Relaxed structures from a DFT study of the asymmetric 43.1° grain boundary (3 -15 5)/(13 -9 3) (Σ37) in CsCl-type RuAl

They can include metastable forms and reference structures, such as a clean host or a free molecule. Learned potentials proposed many of the starting structures, and made any amorphous part.

A form of the boundary (161 Al and 161 Ru atoms), relaxed in r2SCAN:
322
Lattice="9.4332 0 0.0028 -0.9433 15.1813 -0.0082 -1.6966 2.5224 30.4847" pbc="T T T"
Ru 6.15 2.996 0.029
Al 4.245 7.591 0
Al 7.074 13.649 0.222
Al 1.399 4.45 0.331
Ru -0.474 9.066 0.3
Ru 2.366 15.096 0.464
Ru 6.153 5.922 0.595
Al 4.237 10.556 0.612
Al 8.007 1.362 0.743
Al 1.405 7.402 0.916
Ru -0.471 12.013 0.887
Ru 3.305 2.816 0.957
Al 8.033 4.272 1.246
Ru 6.147 8.914 1.214
Al 4.235 13.467 1.169
Ru -0.475 14.92 1.406
Ru 3.301 5.754 1.509
Al 1.398 10.368 1.544
Al 5.209 1.206 1.66
Al 8.013 7.223 1.83
Ru 6.126 11.84 1.82
Ru 0.458 2.646 1.916
Al 5.22 4.081 2.103
Al 1.407 13.288 2.098
Ru 3.297 8.712 2.153
Ru 6.114 14.757 2.372
Ru 0.45 5.581 2.498
Al 7.999 10.206 2.461
Al 2.369 1.017 2.556
Al 5.233 7.058 2.608
Ru 3.281 11.637 2.758
Ru 7.079 2.516 2.917
Al 2.33 3.949 3.033
Al 7.998 13.104 3.012
Ru 0.434 8.516 3.072
Al 5.187 10.068 3.349
Ru 3.291 14.607 3.295
Ru 7.051 5.416 3.437
Al 8.912 0.892 3.534
Al 2.333 6.915 3.585
Ru 0.439 11.448 3.731
Ru 4.247 2.353 3.765
Ru 7.05 8.299 4.009
Al 5.083 12.936 3.973
Al 8.944 3.781 4.06
Ru 4.268 5.286 4.147
Ru 0.431 14.427 4.215
Al 2.308 9.819 4.259
Al 6.068 0.747 4.509
Ru 1.437 2.168 4.638
Al -0.559 6.678 4.588
Ru 4.34 8.073 4.718
Ru 7.007 11.292 4.675
Al 2.321 12.79 4.766
Al 6.107 3.641 4.975
Al -0.54 9.614 5.123
Ru 6.975 14.263 5.129
Ru 1.47 5.21 5.234
Al 3.26 0.56 5.344
Ru 6.002 6.354 5.601
Al 3.412 3.523 5.709
Ru 4.074 10.985 5.729
Al -0.543 12.709 5.687
Ru 7.966 2.278 5.989
Al 6.076 9.378 5.996
Al -0.57 15.649 6.109
Ru 3.335 6.301 6.3
Ru 3.973 14.15 6.281
Al 5.819 12.534 6.527
Al 0.908 3.298 6.604
Ru 8.607 5.14 6.661
Al 3.166 8.755 6.655
Ru 1.281 10.182 6.728
Ru 5.06 1.901 6.955
Al 0.63 7.488 6.974
Al 6.085 15.425 6.992
Al 2.542 12.27 7.326
Ru 6.146 4.218 7.452
Ru 8.072 9.185 7.491
Ru 0.726 13.987 7.586
Ru 2.436 1.284 7.661
Al 7.127 6.807 7.752
Al -0.386 11.53 7.975
Ru 3.363 3.655 8.124
Ru 5.214 8.403 8.092
Ru 7.324 13.335 8.219
Al 4.46 5.975 8.356
Al 6.306 10.747 8.446
Al 1.442 5.282 8.525
Ru 2.432 7.663 8.728
Al -1.219 15.611 8.677
Ru 0.443 2.802 8.776
Ru 4.474 12.422 8.796
Ru 7.119 2.026 8.873
Al 3.399 10.075 8.941
Al 8.03 4.507 9.196
Ru -0.373 6.88 9.247
Al 5.249 14.778 9.219
Al 0.563 9.291 9.336
Ru 4.319 1.343 9.449
Ru 1.558 11.687 9.498
Al 2.517 14.075 9.501
Al 5.292 3.7 9.828
Al 7.169 8.523 9.94
Ru 6.236 6.119 9.966
Ru 8.14 10.911 10.112
Al -0.318 13.338 10.113
Ru 0.681 15.72 10.18
Al 2.472 2.92 10.389
Ru 3.34 5.351 10.453
Al 4.312 7.766 10.534
Ru 5.296 10.129 10.626
Al 6.249 12.551 10.672
Ru 7.194 14.929 10.82
Ru 0.569 4.556 10.921
Al -0.407 2.115 10.998
Al 1.477 6.987 11.071
Ru 2.432 9.382 11.173
Al 3.434 11.78 11.238
Al 6.234 1.403 11.393
Ru 4.326 14.178 11.351
Ru 7.171 3.794 11.521
Al 8.16 6.207 11.64
Ru -0.378 8.624 11.698
Al 0.59 11.029 11.839
Ru 1.536 13.433 11.875
Al 2.476 15.825 11.988
Ru 4.349 3.02 12.081
Al 5.262 5.426 12.219
Ru 6.228 7.838 12.273
Al 7.168 10.246 12.402
Ru -1.309 12.656 12.446
Al -0.357 15.049 12.561
Ru 1.521 2.259 12.655
Al 2.445 4.669 12.752
Ru 3.386 7.088 12.845
Al 4.341 9.489 12.927
Ru 5.289 11.896 13.009
Al 6.231 14.283 13.115
Ru 8.097 1.502 13.229
Al -0.365 3.919 13.269
Ru 0.575 6.323 13.399
Al 1.505 8.734 13.475
Ru 2.465 11.134 13.578
Al 3.401 13.531 13.669
Ru 4.348 15.93 13.748
Al 6.225 3.156 13.843
Ru 7.178 5.551 13.948
Al 8.118 7.964 14.019
Ru -0.37 10.365 14.147
Al 0.575 12.773 14.203
Ru 1.519 15.17 14.318
Al 3.402 2.389 14.411
Ru 4.339 4.79 14.511
Al 5.284 7.194 14.589
Ru 6.23 9.6 14.701
Al 7.18 12.01 14.765
Ru -1.312 14.408 14.883
Al 0.578 1.634 14.955
Ru 1.505 4.036 15.054
Al 2.455 6.435 15.161
Ru 3.401 8.844 15.243
Al 4.347 11.253 15.326
Ru 5.297 13.652 15.433
Al 6.225 16.054 15.531
Ru 8.114 3.28 15.604
Al -0.377 5.678 15.721
Ru 0.573 8.088 15.786
Al 1.518 10.494 15.898
Ru 2.464 12.898 15.975
Al 3.401 15.299 16.076
Ru 5.283 2.518 16.168
Al 6.227 4.915 16.283
Ru 7.173 7.323 16.34
Al -1.316 9.724 16.467
Ru -0.376 12.137 16.538
Al 0.578 14.532 16.643
Ru 2.454 1.758 16.738
Al 3.401 4.157 16.817
Ru 4.338 6.554 16.909
Al 5.297 8.954 17.011
Ru 6.228 11.365 17.088
Al 7.167 13.769 17.218
Ru -1.295 16.186 17.257
Al 0.572 3.404 17.371
Ru 1.514 5.792 17.478
Al 2.462 8.199 17.559
Ru 3.416 10.6 17.642
Al 4.358 13.019 17.734
Ru 5.281 15.429 17.831
Al 7.159 2.639 17.926
Ru 8.111 5.032 18.04
Al -0.366 7.441 18.084
Ru 0.575 9.85 18.213
Al 1.541 12.262 18.267
Ru 2.453 14.668 18.406
Al 4.327 1.863 18.498
Ru 5.267 4.255 18.612
Al 6.212 6.659 18.648
Ru 7.181 9.064 18.789
Al -1.357 11.48 18.846
Ru -0.369 13.894 18.965
Ru 2.476 3.51 19.136
Al 0.568 16.284 19.094
Al 3.368 5.908 19.249
Ru 4.371 8.306 19.314
Al 5.325 10.701 19.416
Al 7.209 15.572 19.488
Ru 6.233 13.132 19.566
Ru -0.392 2.758 19.667
Al 0.553 5.137 19.814
Ru 1.507 7.559 19.86
Al 2.49 9.922 19.952
Ru 3.462 12.337 20.033
Al 4.331 14.768 20.097
Ru 6.122 1.968 20.307
Al 7.12 4.35 20.373
Ru -1.337 6.777 20.374
Al -0.367 9.165 20.546
Ru 0.566 11.569 20.521
Al 1.51 13.988 20.658
Al 4.286 3.613 20.986
Ru 5.245 6 20.989
Ru 2.483 16.345 21.037
Al 6.239 8.397 21.15
Ru 7.176 10.808 21.24
Al 1.554 2.91 21.268
Al -1.228 13.181 21.291
Al 3.403 7.613 21.546
Ru -0.317 15.662 21.613
Ru 2.329 5.266 21.691
Ru 6.359 14.886 21.71
Al 8.022 2.077 21.809
Ru 4.37 10.025 21.759
Al 0.496 6.941 22.041
Al 5.361 12.406 21.962
Al 2.342 11.712 22.131
Ru -0.522 4.353 22.267
Ru 1.588 9.284 22.395
Ru 3.44 14.033 22.362
Al 7.188 6.158 22.512
Al -0.324 10.88 22.735
Ru 4.366 16.404 22.826
Ru 6.077 3.701 22.9
Ru -1.27 8.503 22.996
Ru 0.656 13.47 23.035
Al 4.26 5.418 23.161
Al 0.717 2.263 23.494
Al 6.172 10.2 23.512
Ru 1.743 15.787 23.532
Ru 5.521 7.506 23.759
Al 3.636 8.933 23.831
Ru -1.805 12.548 23.826
Al 5.894 14.39 23.883
Al 0.984 5.153 23.96
Ru 2.83 3.538 24.205
Ru 3.467 11.387 24.186
Al 7.372 2.039 24.378
Al 0.727 8.31 24.491
Ru -1.163 15.409 24.498
Al 7.345 4.978 24.8
Ru 2.729 6.703 24.757
Al 3.39 14.165 24.778
Ru 0.801 11.334 24.886
Al 3.542 17.128 25.143
Ru 5.332 12.478 25.252
Ru -0.172 3.425 25.358
Al 7.343 8.074 25.363
Al 0.696 14.047 25.511
Al 4.482 4.898 25.721
Ru -0.205 6.396 25.811
Ru 2.462 9.615 25.769
Ru 5.365 15.519 25.849
Al 7.361 11.01 25.898
Al 0.735 16.941 25.978
Al 4.495 7.869 26.228
Ru 6.372 3.261 26.272
Ru 2.534 12.402 26.34
Al -2.141 13.907 26.427
Al 1.719 4.752 26.513
Ru -0.247 9.388 26.477
Ru 2.555 15.335 26.721
Ru 6.363 6.24 26.755
Al 4.469 10.773 26.902
Ru -0.248 12.272 27.05
Al -2.109 16.796 26.952
Al 1.615 7.62 27.137
Ru 3.512 3.081 27.192
Ru 6.369 9.172 27.415
Al -1.196 4.584 27.474
Al 4.472 13.739 27.453
Ru -0.276 15.171 27.569
Ru 3.521 6.051 27.728
Al 1.569 10.63 27.878
Al 4.434 16.671 27.93
Al -1.197 7.482 28.026
Ru 6.353 12.107 27.989
Ru 0.689 2.931 28.114
Ru 3.505 8.976 28.334
Al 5.396 4.4 28.389
Al 1.583 13.607 28.384
Ru 6.345 15.042 28.57
Ru 0.677 5.847 28.667
Al -1.21 10.465 28.656
Al 1.593 16.482 28.826
Al 5.404 7.32 28.942
Ru 3.501 11.934 28.978
Ru 7.277 2.768 29.081
Al -1.23 13.416 29.241
Al 2.568 4.221 29.318
Ru 0.656 8.774 29.273
Ru 3.498 14.872 29.529
Ru 7.274 5.675 29.599
Al 5.397 10.286 29.57
Al -1.205 16.326 29.744
Al 2.565 7.132 29.874
Ru 0.649 11.765 29.892
Ru 4.436 2.592 30.022
Ru 7.276 8.622 30.186
Al 5.403 13.238 30.155
Al -0.271 4.039 30.264
Ru 0.652 14.692 30.457

A form of the boundary (161 Al and 161 Ru atoms), relaxed in r2SCAN:
322
Lattice="9.4332 0 -0.0044 -0.9433 15.1813 0.003 -1.3906 2.7364 30.5148" pbc="T T T"
Al 4.245 7.591 0
Ru 6.128 3.004 0.091
Al 7.068 13.638 0.215
Al 1.431 4.465 0.344
Ru -0.473 9.071 0.281
Ru 2.362 15.103 0.466
Ru 6.125 5.933 0.65
Al 4.243 10.538 0.577
Al 8.002 1.359 0.745
Ru -0.463 11.998 0.823
Al 1.429 7.407 0.902
Ru 3.313 2.821 0.99
Al 4.234 13.472 1.149
Ru 6.13 8.888 1.217
Al 8.008 4.301 1.309
Ru -0.471 14.932 1.394
Al 1.432 10.365 1.477
Ru 3.309 5.756 1.556
Al 5.196 1.183 1.672
Al 8.024 7.214 1.829
Ru 6.119 11.828 1.793
Ru 0.467 2.645 1.918
Al 1.422 13.291 2.04
Ru 3.31 8.703 2.119
Al 5.19 4.111 2.232
Al 8.024 10.198 2.401
Ru 6.121 14.75 2.351
Ru 0.497 5.574 2.477
Al 2.348 1.03 2.595
Ru 3.304 11.659 2.717
Al 5.189 7.039 2.76
Ru 7.066 2.477 2.9
Al 8.026 13.111 2.941
Ru 0.484 8.534 3.01
Al 2.366 3.91 3.096
Ru 3.278 14.586 3.306
Al 5.161 10.019 3.366
Al 8.934 0.896 3.548
Ru 7.089 5.406 3.458
Ru 0.472 11.482 3.61
Al 2.348 6.9 3.669
Ru 4.232 2.269 3.799
Ru 7.069 8.355 3.943
Al 8.965 3.746 4.011
Al 5.107 12.96 3.959
Al 2.38 9.861 4.201
Ru 0.458 14.419 4.173
Ru 4.203 5.243 4.358
Al 6.097 0.722 4.51
Al -0.461 6.756 4.501
Ru 7.046 11.318 4.56
Ru 1.389 2.146 4.749
Ru 4.261 8.149 4.905
Al 2.298 12.775 4.851
Al 6.03 3.555 4.958
Al -0.515 9.681 5.031
Ru 7.036 14.241 5.061
Ru 1.381 5.028 5.252
Al 6.052 6.507 5.45
Al 2.288 15.666 5.459
Ru 4.22 11.129 5.606
Al -0.489 12.66 5.618
Al 3.286 3.366 5.751
Ru 1.307 8.084 5.812
Ru 8.004 2.181 5.878
Al 6.197 9.446 5.981
Ru 8.054 4.987 6.144
Ru 4.134 14.156 6.214
Al -0.524 15.517 6.165
Al 3.075 6.395 6.367
Ru 1.282 10.77 6.431
Al 6.014 12.562 6.54
Al 3.235 9.186 6.793
Ru 5.124 1.855 6.965
Al 0.683 3.2 6.977
Al 6.204 15.418 6.964
Ru 0.228 6.408 7.154
Al 2.885 12.326 7.355
Ru 0.96 13.855 7.371
Ru 6.181 4.224 7.515
Ru 8.334 9.16 7.486
Ru 2.444 1.474 7.719
Al 7.25 6.856 7.812
Al -0.34 11.656 7.978
Ru 3.536 3.782 8.128
Ru 5.348 8.503 8.09
Ru 7.469 13.566 8.252
Al 4.582 6.106 8.416
Al 6.5 10.784 8.444
Ru -0.15 0.972 8.453
Ru 2.538 7.699 8.677
Ru 7.157 2.161 8.846
Al 1.691 5.313 8.847
Ru 4.699 12.518 8.843
Al 3.6 10.169 9.103
Al 8.219 4.579 9.204
Al 5.308 14.926 9.185
Al 0.748 9.408 9.327
Al 2.64 14.187 9.43
Ru 4.392 1.483 9.5
Ru -0.221 6.994 9.485
Ru 1.71 11.789 9.455
Al 5.381 3.83 9.935
Ru 6.394 6.204 9.992
Al 7.293 8.626 9.971
Ru 8.296 11.003 10.115
Al -0.167 13.451 10.066
Ru 0.756 15.838 10.072
Al 2.56 3.074 10.377
Ru 3.524 5.466 10.538
Al 4.456 7.876 10.552
Ru 5.475 10.245 10.664
Al 6.429 12.701 10.686
Ru 7.364 15.111 10.687
Al -0.247 2.303 10.853
Ru 0.661 4.704 11.027
Al 1.687 7.105 11.163
Ru 2.572 9.484 11.21
Al 3.569 11.909 11.243
Ru 4.469 14.31 11.334
Al 6.36 1.523 11.41
Ru 7.327 3.89 11.524
Ru -0.227 8.744 11.72
Al 8.232 6.315 11.773
Al 0.747 11.167 11.827
Ru 1.677 13.575 11.828
Al 2.609 15.945 11.99
Ru 4.464 3.131 12.132
Al 5.429 5.535 12.278
Ru 6.354 7.96 12.314
Al 7.321 10.374 12.424
Ru -1.161 12.798 12.42
Al -0.226 15.17 12.53
Ru 1.635 2.372 12.612
Al 2.584 4.782 12.808
Ru 3.551 7.206 12.899
Al 4.486 9.618 12.952
Ru 5.432 12.029 13
Al 6.378 14.412 13.085
Ru 8.248 1.613 13.183
Al -0.244 4.007 13.344
Ru 0.709 6.433 13.452
Al 1.646 8.844 13.509
Ru 2.605 11.258 13.571
Al 3.537 13.658 13.652
Ru 4.492 16.051 13.756
Al 6.378 3.259 13.866
Ru 7.311 5.652 14.023
Al 8.253 8.083 14.05
Ru -0.227 10.494 14.14
Al 0.725 12.908 14.166
Ru 1.652 15.296 14.314
Al 3.525 2.497 14.434
Ru 4.485 4.892 14.556
Al 5.434 7.309 14.633
Ru 6.373 9.726 14.712
Al 7.317 12.145 14.743
Ru -1.165 14.542 14.86
Al 0.705 1.75 14.969
Ru 1.645 4.135 15.096
Al 2.595 6.538 15.199
Ru 3.542 8.961 15.257
Al 4.49 11.385 15.315
Ru 5.44 13.788 15.418
Al 6.38 16.173 15.544
Ru 8.25 3.381 15.653
Al -0.232 5.778 15.771
Ru 0.712 8.197 15.801
Al 1.651 10.614 15.881
Ru 2.6 13.031 15.958
Al 3.56 15.426 16.08
Ru 5.433 2.627 16.199
Al 6.36 5.015 16.348
Ru 7.312 7.429 16.374
Al -1.168 9.84 16.464
Ru -0.226 12.271 16.49
Al 0.707 14.664 16.648
Ru 2.593 1.872 16.757
Al 3.548 4.265 16.862
Ru 4.48 6.665 16.943
Al 5.439 9.079 17.004
Ru 6.376 11.489 17.062
Al 7.329 13.915 17.17
Ru -1.163 16.31 17.331
Al 0.707 3.51 17.429
Ru 1.653 5.894 17.514
Al 2.599 8.305 17.562
Ru 3.534 10.717 17.614
Al 4.5 13.141 17.705
Ru 5.45 15.551 17.902
Al 7.31 2.753 17.984
Ru 8.246 5.125 18.094
Al -0.236 7.549 18.089
Ru 0.731 9.963 18.199
Al 1.656 12.388 18.236
Ru 2.621 14.792 18.382
Al 4.476 1.978 18.524
Ru 5.408 4.348 18.686
Al 6.338 6.755 18.686
Al -1.147 11.607 18.741
Ru 7.312 9.178 18.793
Ru -0.242 14.033 18.989
Al 0.725 16.4 19.104
Ru 2.615 3.613 19.18
Al 3.516 6.014 19.271
Ru 4.513 8.439 19.303
Al 5.398 10.818 19.351
Ru 6.424 13.219 19.487
Al 7.332 15.62 19.661
Ru -0.279 2.811 19.827
Al 0.656 5.222 19.828
Ru 1.61 7.678 19.85
Al 2.629 10.047 19.961
Ru 3.561 12.457 19.975
Al 4.525 14.849 20.137
Ru 6.329 2.085 20.441
Al 7.252 4.472 20.448
Ru -1.211 6.92 20.399
Al -0.208 9.297 20.542
Ru 0.691 11.719 20.521
Al 1.704 14.093 20.579
Ru 7.306 10.929 21.028
Ru 2.693 16.44 21.013
Al 4.445 3.736 21.084
Ru 5.375 6.134 21.059
Al 6.337 8.515 21.187
Al 1.777 2.997 21.329
Al -1.134 13.344 21.31
Al 3.485 7.754 21.41
Ru 2.386 5.405 21.671
Al 5.393 12.61 21.666
Ru -0.072 15.762 21.668
Ru 4.547 10.224 21.836
Al 0.585 7.139 22.069
Al 2.503 11.817 22.098
Ru 7.235 16.951 22.06
Ru -0.384 4.357 22.262
Ru 1.737 9.42 22.424
Ru 3.549 14.141 22.386
Al 7.425 6.267 22.535
Al -0.165 11.066 22.702
Ru 4.641 16.449 22.795
Ru -1.249 8.763 23.027
Ru 0.904 13.699 22.998
Ru 6.125 4.068 23.143
Al 4.2 5.597 23.158
Ru 6.857 11.514 23.36
Al 6.401 14.723 23.537
Ru 1.961 16.068 23.549
Al 0.881 2.505 23.55
Al 3.85 8.737 23.721
Al 1.071 5.361 23.974
Ru 5.803 7.153 24.083
Al 4.01 11.527 24.146
Al 7.609 2.406 24.349
Ru 2.951 3.767 24.3
Ru -0.969 12.936 24.369
Al 0.888 8.477 24.533
Ru -0.92 15.741 24.635
Ru 5.778 9.838 24.701
Al 3.799 14.557 24.762
Al 7.574 5.263 24.896
Ru 2.865 6.794 24.908
Al 4.797 2.257 25.055
Al 1.033 11.416 25.063
Ru 5.704 12.895 25.261
Ru 0.049 3.682 25.453
Al 7.6 8.242 25.482
Ru 2.824 9.774 25.609
Al 1.055 14.368 25.556
Al 4.787 5.148 25.663
Ru 5.696 15.777 25.765
Ru 0.039 6.605 25.953
Al 7.546 11.167 26.012
Al 0.988 17.201 26.004
Ru 2.882 12.68 26.156
Ru 6.626 3.504 26.341
Al 4.705 8.062 26.313
Al -1.88 14.176 26.502
Al 1.978 4.963 26.555
Ru 0.016 9.568 26.571
Ru 2.853 15.654 26.715
Al 4.736 11.023 26.845
Ru 6.612 6.441 26.904
Al -1.849 17.027 26.965
Al 1.924 7.904 27.148
Ru -0.005 12.517 27.055
Ru 3.807 3.337 27.208
Al 4.719 14.013 27.417
Ru 6.601 9.389 27.504
Al -0.941 4.812 27.573
Ru 0.019 15.446 27.614
Ru 3.781 6.263 27.797
Al 1.896 10.884 27.754
Al 4.737 16.893 27.919
Ru 6.588 12.349 28.037
Al -0.939 7.724 28.112
Ru 0.964 3.173 28.163
Al 1.895 13.812 28.281
Ru 3.775 9.22 28.394
Al 5.662 4.632 28.474
Ru 6.618 15.278 28.596
Ru 0.966 6.095 28.721
Al -0.939 10.709 28.685
Al 1.889 16.74 28.842
Al 5.653 7.558 29.036
Ru 3.776 12.167 28.958
Ru 7.556 2.99 29.12
Al -0.923 13.622 29.204
Ru 0.955 9.035 29.297
Al 2.85 4.451 29.364
Ru 3.772 15.102 29.524
Al 5.656 10.516 29.612
Ru 7.547 5.925 29.69
Al -0.917 16.563 29.768
Al 2.842 7.385 29.937
Ru 0.96 11.99 29.864
Ru 4.723 2.82 30.048
Ru 7.558 8.852 30.233
Al 5.654 13.458 30.169
Al 0.017 4.285 30.298
Ru 0.957 14.918 30.423
